Relaxed surfaces of Nb3Zn (Pm-3n)

Miller indices refer to the conventional cell with roughly a = 5.2 Å. A slab's termination, or an adsorbate's site, needn't be the most stable one. Unless it was free, the lattice is the bulk crystal's, which may come from another functional.

A (111) slab (48 Nb and 16 Zn atoms), relaxed in r2SCAN:
64
Lattice="7.2822 0 0 0 12.6132 0 0 0 26.6718" pbc="T T F"
Zn 0.008 12.61 7.623
Nb 2.986 0.533 8.328
Nb 5.334 2.29 8.326
Nb 2.629 3.404 8.323
Nb 6.633 6.902 8.324
Nb 1.622 8.632 8.319
Nb 6.276 9.778 8.325
Zn 7.272 4.218 8.928
Zn 3.649 10.498 8.956
Nb 5.435 0.084 9.621
Nb 0.996 1.571 9.618
Nb 4.466 4.65 9.609
Nb 1.787 6.411 9.617
Nb 4.662 7.854 9.628
Nb 0.866 10.973 9.631
Zn 3.643 2.096 10.498
Zn 7.281 8.419 10.508
Nb 1.842 4.204 11.025
Nb 6.371 5.808 11.028
Nb 2.708 8.915 11.037
Nb 6.348 2.629 11.052
Nb 5.476 10.485 11.064
Nb 2.738 12.108 11.063
Zn 3.643 6.31 11.838
Zn 7.281 12.612 11.841
Nb 4.542 0.517 12.639
Nb 1.809 2.113 12.635
Nb 4.566 3.7 12.613
Nb 0.926 6.819 12.629
Nb 5.448 8.406 12.632
Nb 0.919 9.989 12.657
Zn 0.001 4.212 13.332
Zn 3.64 10.503 13.34
Nb 6.382 1.585 14.033
Nb 2.722 4.727 14.015
Nb 5.475 6.31 14.04
Nb 2.715 7.897 14.042
Nb 1.832 12.603 14.036
Nb 6.357 11.015 14.059
Zn 3.642 2.104 14.831
Zn 7.281 8.406 14.834
Nb 0.903 2.607 15.609
Nb 5.447 4.23 15.608
Nb 0.933 5.801 15.635
Nb 4.553 8.907 15.644
Nb 1.799 10.511 15.647
Nb 4.575 12.087 15.62
Zn 7.28 0.006 16.174
Zn 3.642 6.297 16.164
Nb 2.775 3.742 17.041
Nb 6.261 6.861 17.043
Nb 2.645 0.531 17.054
Nb 5.489 2.018 17.051
Nb 1.854 8.304 17.055
Nb 6.457 10.065 17.063
Zn 7.275 4.217 17.715
Zn 3.651 10.497 17.744
Nb 0.655 1.569 18.344
Nb 4.648 4.938 18.347
Nb 4.291 7.813 18.348
Nb 1.012 11.312 18.349
Nb 5.589 12.426 18.346
Nb 2.019 6.084 18.352
Zn 3.633 2.105 19.049

A (111) slab (24 Nb and 8 Zn atoms), relaxed in r2SCAN with the first 12 atoms held:
32
Lattice="7.2822 0 0 3.6411 6.3066 0 0 0 25.9286" pbc="T T F"
Nb 4.551 0.526 11.106
Nb 1.821 2.102 11.106
Nb 4.551 3.679 11.106
Zn 0 0 11.849
Nb 6.372 2.628 12.593
Nb 9.103 4.204 12.593
Nb 6.372 5.781 12.593
Zn 3.641 2.102 13.336
Nb 5.462 0 14.079
Nb 0.91 1.577 14.079
Nb 4.551 4.73 14.079
Zn 7.282 4.204 14.822
Zn 0 0 7.612
Nb 8.304 2.834 8.334
Nb 5.584 4.005 8.334
Nb 7.959 5.775 8.334
Zn 3.641 2.102 8.978
Nb 6.419 1.639 9.617
Nb 9.936 4.74 9.617
Nb 5.492 6.235 9.617
Zn 7.282 4.204 10.475
Nb 2.71 0.51 15.654
Nb 5.486 2.092 15.654
Nb 2.727 3.705 15.654
Zn 0 0 16.185
Nb 8.114 2.551 17.049
Nb 5.435 4.311 17.049
Nb 8.298 5.751 17.049
Zn 3.641 2.102 17.754
Nb 1.637 0.218 18.357
Nb 6.275 1.309 18.357
Nb 3.012 4.78 18.357

A (211) slab (30 Nb and 10 Zn atoms), relaxed in r2SCAN:
40
Lattice="7.2822 0 0 0 8.9189 0 0 0 24.2399" pbc="T T F"
Nb 2.629 3.814 7.674
Nb 4.653 8.274 7.674
Nb 1.911 0.528 8.038
Zn 7.255 2.873 7.985
Nb 5.371 4.988 8.038
Zn 0.027 7.332 7.985
Nb 4.415 2.248 8.544
Nb 2.867 6.707 8.544
Nb 6.355 0.743 9.465
Nb 0.928 5.203 9.465
Nb 1.869 2.211 9.942
Nb 5.413 6.67 9.942
Zn 3.604 4.458 10.124
Zn 3.678 8.918 10.124
Nb 6.317 3.728 10.507
Nb 0.966 8.187 10.507
Nb 4.568 2.235 11.607
Nb 2.715 6.694 11.607
Zn 0 1.486 12.12
Nb 1.752 3.716 12.12
Zn 0 5.946 12.12
Nb 5.53 8.176 12.12
Nb 2.715 0.738 12.633
Nb 4.568 5.198 12.633
Nb 6.317 3.705 13.732
Nb 0.966 8.164 13.732
Zn 3.604 2.974 14.116
Zn 3.678 7.433 14.116
Nb 5.413 0.762 14.298
Nb 1.869 5.222 14.298
Nb 0.928 2.23 14.775
Nb 6.355 6.689 14.775
Nb 2.867 0.725 15.696
Nb 4.415 5.184 15.696
Nb 5.371 2.444 16.202
Nb 1.911 6.904 16.202
Zn 0.027 0.1 16.254
Zn 7.255 4.56 16.254
Nb 2.629 3.618 16.566
Nb 4.653 8.078 16.566

A (100) slab (18 Nb and 6 Zn atoms), relaxed in r2SCAN with the first 8 atoms held:
24
Lattice="5.1493 0 0 0 5.1493 0 0 0 28.9406" pbc="T T F"
Zn 0 0 12.539
Nb 2.575 1.287 12.539
Nb 2.575 3.862 12.539
Nb 0 2.575 13.827
Nb 1.287 0 15.114
Nb 3.862 0 15.114
Zn 2.575 2.575 15.114
Nb 0 2.575 16.401
Zn 0 0 7.423
Nb 2.575 1.335 7.589
Nb 2.575 3.814 7.589
Nb 0 2.575 8.583
Nb 1.297 0 9.95
Nb 3.853 0 9.95
Zn 2.575 2.575 10.031
Nb 0 2.575 11.292
Zn 0 0 17.67
Nb 2.575 1.273 17.679
Nb 2.575 3.876 17.679
Nb 0 2.575 19.055
Nb 1.234 0 20.193
Nb 3.916 0 20.193
Zn 2.575 2.575 20.321
Nb 0 2.575 21.449

A (210) slab (60 Nb and 20 Zn atoms), relaxed in r2SCAN:
80
Lattice="5.1493 0 0 0 23.0284 0 0 0 26.2942" pbc="T T F"
Zn 0 22.945 7.579
Nb 0 4.64 8.184
Nb 0 16.181 8.171
Zn 2.575 3.369 8.501
Zn 2.575 14.898 8.478
Nb 2.575 0.421 8.609
Nb 2.575 11.858 8.588
Nb 2.575 6.218 8.652
Nb 1.378 9.245 8.735
Nb 3.772 9.245 8.735
Nb 2.575 17.723 8.652
Nb 1.344 20.739 8.737
Nb 3.806 20.739 8.737
Nb 0 2.345 9.13
Nb 0 13.885 9.133
Zn 0 6.952 9.682
Zn 0 18.452 9.699
Nb 0 11.502 10.163
Nb 0 0.01 10.3
Nb 2.575 1.69 10.823
Nb 1.283 4.635 10.781
Nb 3.866 4.635 10.781
Nb 2.575 7.524 10.791
Nb 2.575 13.19 10.76
Nb 1.287 16.122 10.781
Nb 3.862 16.122 10.781
Nb 2.575 19.018 10.803
Zn 2.575 10.38 10.947
Zn 2.575 21.891 10.947
Nb 0 9.213 11.504
Nb 0 20.696 11.501
Zn 0 13.816 11.946
Zn 0 2.338 11.965
Nb 0 6.849 12.527
Nb 0 18.364 12.544
Nb 2.575 2.9 13.087
Zn 2.575 5.757 13.147
Nb 1.271 11.511 13.129
Nb 3.878 11.511 13.129
Nb 2.575 14.415 13.084
Zn 2.575 17.271 13.147
Nb 1.271 0.003 13.165
Nb 3.878 0.003 13.165
Nb 2.575 8.614 13.207
Nb 2.575 20.127 13.211
Nb 0 4.665 13.767
Nb 0 16.178 13.751
Zn 0 9.176 14.329
Zn 0 20.726 14.348
Nb 0 2.301 14.79
Nb 0 13.846 14.793
Zn 2.575 1.134 15.348
Zn 2.575 12.652 15.348
Nb 2.575 3.99 15.504
Nb 1.283 6.879 15.514
Nb 3.866 6.879 15.514
Nb 2.575 9.825 15.472
Nb 2.575 15.525 15.492
Nb 1.287 18.42 15.514
Nb 3.862 18.42 15.514
Nb 2.575 21.353 15.535
Nb 0 11.505 15.994
Nb 0 0.012 16.131
Zn 0 4.562 16.612
Zn 0 16.091 16.595
Nb 0 9.17 17.164
Nb 0 20.657 17.162
Nb 1.378 2.269 17.559
Nb 3.772 2.269 17.559
Nb 2.575 5.296 17.642
Nb 1.344 13.804 17.557
Nb 3.806 13.804 17.557
Nb 2.575 16.82 17.642
Nb 2.575 11.093 17.685
Nb 2.575 22.685 17.706
Zn 2.575 8.145 17.793
Zn 2.575 19.645 17.816
Nb 0 6.874 18.11
Nb 0 18.361 18.123
Zn 0 11.598 18.715

A (110) slab (18 Nb and 6 Zn atoms), relaxed in r2SCAN with the first 8 atoms held:
24
Lattice="5.1493 0 0 0 7.2822 0 0 0 24.7931" pbc="T T F"
Zn 2.575 0 11.031
Zn 0 3.641 11.031
Nb 2.575 4.551 11.941
Nb 0 6.372 11.941
Nb 1.287 1.821 12.852
Nb 3.862 1.821 12.852
Nb 0 4.551 13.762
Nb 2.575 6.372 13.762
Zn 0 0.069 7.536
Zn 2.575 3.572 7.536
Nb 2.575 0.811 8.381
Nb 0 2.83 8.381
Nb 1.287 5.462 9.274
Nb 3.862 5.462 9.274
Nb 0 0.966 10.1
Nb 2.575 2.675 10.1
Zn 0 0.025 14.618
Zn 2.575 3.617 14.618
Nb 2.575 0.96 15.718
Nb 0 2.681 15.718
Nb 1.287 5.462 16.327
Nb 3.862 5.462 16.327
Nb 0 0.691 17.25
Nb 2.575 2.95 17.25

A (221) slab (72 Nb and 24 Zn atoms), relaxed in r2SCAN:
96
Lattice="11.5142 0 0 -4.6057 13.817 0 0 0 25.0786" pbc="T T F"
Nb 1.744 1.285 7.617
Zn 4.599 1.586 7.618
Nb -0.528 8.126 7.635
Nb -1.384 5.539 8.098
Nb -3.629 12.455 8.084
Nb 10.562 0.783 8.417
Nb 3.496 4.196 8.431
Zn 5.847 5.786 8.359
Nb 8.268 7.694 8.39
Nb 1.193 11.159 8.425
Zn 3.568 12.693 8.386
Nb 1.055 6.106 8.846
Nb -1.224 13.035 8.79
Nb 0.69 3.039 9.143
Nb -1.581 9.922 9.126
Nb 6.519 2.978 9.193
Zn 9.271 3.116 9.206
Nb 4.198 9.852 9.215
Zn 6.979 10.02 9.184
Nb 3.409 6.886 9.533
Nb 1.125 13.779 9.571
Nb 1.136 9.026 9.818
Nb 3.378 2.147 9.933
Nb 8.083 5.63 9.976
Nb 5.798 12.53 9.977
Zn 1.174 0.401 10.138
Zn -1.14 7.312 10.15
Nb 8.068 0.786 10.393
Nb 5.731 7.685 10.394
Nb 5.147 4.514 10.717
Nb 2.841 11.381 10.718
Nb -0.576 4.641 10.805
Nb -2.875 11.557 10.78
Zn 2.291 4.625 10.894
Zn -0.016 11.512 10.872
Nb 10.372 1.543 11.235
Nb 8.08 8.474 11.223
Nb 3.497 0.204 11.689
Zn 5.764 1.902 11.684
Nb 8.013 3.67 11.684
Nb 1.184 7.121 11.694
Zn 3.454 8.8 11.699
Nb 5.716 10.551 11.655
Nb 1.156 2.312 12.151
Nb -1.146 9.222 12.155
Nb 1.77 13.048 12.442
Nb 4.069 6.148 12.455
Zn 6.908 6.158 12.541
Zn 4.606 13.033 12.538
Nb -1.77 6.143 12.637
Nb -4.069 13.043 12.623
Nb 3.45 3.061 12.928
Nb 1.146 9.968 12.924
Nb 8.106 1.703 13.394
Zn -1.158 3.472 13.395
Nb 1.108 5.169 13.39
Nb 5.798 8.64 13.424
Zn -3.454 10.39 13.379
Nb -1.184 12.069 13.384
Nb 5.747 3.83 13.844
Nb 3.435 10.716 13.856
Zn 2.315 0.748 14.185
Zn 0.016 7.679 14.206
Nb 5.181 0.732 14.273
Nb 2.875 7.634 14.299
Nb 10.973 0.859 14.362
Nb 8.673 7.809 14.361
Nb 8.052 4.587 14.685
Nb 5.784 11.505 14.685
Zn 3.432 4.972 14.941
Zn 1.14 11.878 14.928
Nb 1.228 3.226 15.145
Nb 5.716 6.66 15.102
Nb 3.432 13.56 15.103
Nb -1.136 10.164 15.26
Nb -1.125 5.412 15.507
Nb -3.409 12.305 15.546
Nb 3.916 2.335 15.936
Zn 6.849 2.257 15.873
Nb 9.601 2.396 15.885
Zn 4.536 9.17 15.894
Nb 7.316 9.338 15.864
Nb 1.581 9.269 15.952
Nb -1.055 13.084 16.233
Nb 1.224 6.155 16.289
Nb 1.109 1.178 16.647
Nb 5.558 4.59 16.662
Zn 7.947 6.497 16.693
Nb -1.193 8.031 16.653
Nb 3.246 11.496 16.688
Zn 5.667 13.404 16.719
Nb 3.629 6.735 16.995
Nb 1.384 13.652 16.981
Nb 0.528 11.064 17.444
Zn 0.007 3.788 17.461
Nb 2.862 4.089 17.462

A (321) slab (48 Nb and 16 Zn atoms), relaxed in r2SCAN with the first 24 atoms held:
64
Lattice="8.9189 0 0 2.973 11.1238 0 0 0 25.7897" pbc="T T F"
Nb 8.176 4.966 11.175
Nb 6.689 7.747 11.175
Nb 2.23 1.192 11.519
Nb 3.716 6.754 11.519
Zn 4.459 9.535 11.519
Zn 8.919 9.535 11.519
Nb 8.176 0.199 11.863
Nb 6.689 2.98 11.863
Nb 5.203 0.993 12.551
Nb 3.716 3.774 12.551
Nb 0.743 2.781 12.895
Zn 1.486 5.562 12.895
Zn 5.946 5.562 12.895
Nb 2.23 8.343 12.895
Nb 8.176 7.35 13.239
Nb 6.689 10.131 13.239
Nb 5.203 8.144 13.927
Nb 3.716 10.925 13.927
Zn 2.973 1.589 14.271
Zn 7.432 1.589 14.271
Nb 8.176 4.37 14.271
Nb 9.662 9.932 14.271
Nb 5.203 3.377 14.615
Nb 3.716 6.158 14.615
Nb 8.306 1.908 7.631
Zn 5.923 10.302 7.6
Zn 10.27 10.364 7.598
Nb 4.977 1.115 7.886
Nb 3.8 3.795 8.02
Nb 9.415 4.454 8.524
Nb 2.219 1.868 8.552
Zn 7.32 6.305 8.813
Nb 6.694 3.402 8.854
Zn 2.903 6.316 8.854
Nb 8.178 8.965 8.918
Nb 5.087 8.098 9.19
Nb 3.699 10.943 9.194
Nb 6.639 0.639 9.763
Nb 11.152 8.911 9.866
Nb 5.211 5.132 10.128
Nb 6.751 10.71 10.135
Zn 8.905 2.35 10.242
Zn 4.447 2.375 10.254
Nb 2.209 4.104 10.395
Nb 9.651 6.953 10.446
Nb 2.223 4.159 15.331
Nb 9.691 6.991 15.385
Zn 3.004 8.773 15.521
Zn 7.431 8.751 15.518
Nb 5.14 0.421 15.732
Nb 6.702 5.988 15.668
Nb 0.729 2.187 15.911
Nb 5.257 10.565 16.146
Nb 8.198 0.165 16.585
Nb 6.812 3.032 16.557
Nb 3.684 2.213 16.809
Nb 5.203 7.769 16.925
Zn 9 4.787 16.956
Zn 4.573 4.853 16.957
Nb 9.688 9.198 17.162
Nb 2.473 6.705 17.276
Nb 8.027 7.318 17.774
Nb 7.031 9.926 17.907
Nb 3.556 9.234 18.11

A (310) slab (84 Nb and 28 Zn atoms), relaxed in r2SCAN:
112
Lattice="10.2986 0 0 0 16.2835 0 0 0 26.1785" pbc="T T F"
Zn 2.579 8.031 7.548
Zn 0.011 16.124 7.544
Nb 2.572 10.718 8.018
Nb 7.72 10.796 8.006
Nb 0.004 7.063 8.099
Nb 5.166 7.075 8.103
Nb 1.349 13.748 8.388
Nb 3.754 13.734 8.425
Nb 6.545 13.719 8.415
Nb 8.945 13.734 8.371
Nb 7.741 0.146 8.634
Nb 2.581 0.168 8.649
Nb 5.18 4.701 8.667
Nb 10.262 4.652 8.707
Zn 7.723 3.208 8.941
Zn 2.57 3.212 8.985
Zn 5.15 11.365 9.052
Zn 10.295 11.379 9.082
Nb 7.735 6.119 9.267
Nb 2.571 6.048 9.384
Nb 0.005 2.07 9.452
Nb 5.146 2.132 9.514
Nb 1.265 8.978 9.882
Nb 3.878 8.984 9.884
Nb 6.459 8.962 9.858
Nb 8.998 8.957 9.857
Nb 5.151 15.856 10.12
Nb 2.583 11.832 10.235
Nb 7.714 11.811 10.236
Nb 10.286 15.88 10.221
Zn 0.002 6.54 10.716
Zn 5.15 6.545 10.719
Zn 2.556 14.632 10.756
Zn 7.736 14.627 10.751
Nb 7.701 1.173 10.942
Nb 2.592 1.163 10.956
Nb 5.143 13.446 11.131
Nb 10.296 13.421 11.176
Nb 6.425 4.096 11.348
Nb 9.023 4.089 11.341
Nb 1.264 4.087 11.407
Nb 3.884 4.092 11.409
Nb 2.572 6.935 11.895
Nb 7.729 6.946 11.886
Nb 5.149 10.984 11.935
Nb 0.004 10.984 11.954
Zn 5.152 1.614 12.219
Zn 10.292 1.631 12.227
Zn 2.58 9.769 12.336
Zn 7.72 9.768 12.308
Nb 5.157 8.565 12.709
Nb 10.289 8.57 12.707
Nb 2.574 12.572 12.775
Nb 7.723 12.569 12.771
Nb 1.268 15.477 13.099
Nb 3.875 15.46 13.085
Nb 6.418 15.462 13.079
Nb 9.025 15.478 13.094
Nb 2.574 2.086 13.407
Nb 7.723 2.084 13.403
Nb 0.008 6.091 13.47
Nb 5.14 6.085 13.471
Zn 7.729 4.886 13.842
Zn 2.571 4.887 13.87
Zn 0.003 13.041 13.96
Zn 5.142 13.024 13.952
Nb -0.001 3.671 14.244
Nb 5.153 3.672 14.225
Nb 2.58 7.709 14.292
Nb 7.721 7.721 14.284
Nb 1.276 10.559 14.831
Nb 3.874 10.566 14.838
Nb 6.414 10.568 14.772
Nb 9.033 10.564 14.769
Nb 5.146 1.234 15.003
Nb 10.293 1.209 15.048
Nb 2.552 13.482 15.237
Nb 7.741 13.493 15.222
Zn 2.587 0.029 15.427
Zn 7.705 0.024 15.422
Zn 0 8.11 15.46
Zn 5.152 8.116 15.463
Nb 2.564 2.844 15.942
Nb 7.732 2.823 15.943
Nb 5.136 15.059 15.958
Nb 0.002 15.083 16.058
Nb 1.309 5.693 16.32
Nb 3.848 5.698 16.321
Nb 6.414 5.677 16.297
Nb 9.027 5.671 16.294
Nb 10.295 12.523 16.664
Nb 5.154 12.585 16.726
Nb 7.721 8.608 16.795
Nb 2.585 8.536 16.911
Zn 0.001 3.29 17.126
Zn 5.145 3.276 17.097
Zn 2.574 11.447 17.238
Zn 7.719 11.443 17.194
Nb 0.031 9.954 17.512
Nb 5.112 10.003 17.472
Nb 2.592 14.51 17.544
Nb 7.73 14.487 17.53
Nb 1.396 0.937 17.763
Nb 3.796 0.921 17.807
Nb 6.498 0.907 17.79
Nb 8.903 0.921 17.754
Nb 0.016 7.581 18.075
Nb 5.153 7.592 18.08
Nb 2.571 3.859 18.172
Nb 7.721 3.937 18.161
Zn 7.728 6.625 18.631
Zn 5.161 14.815 18.635
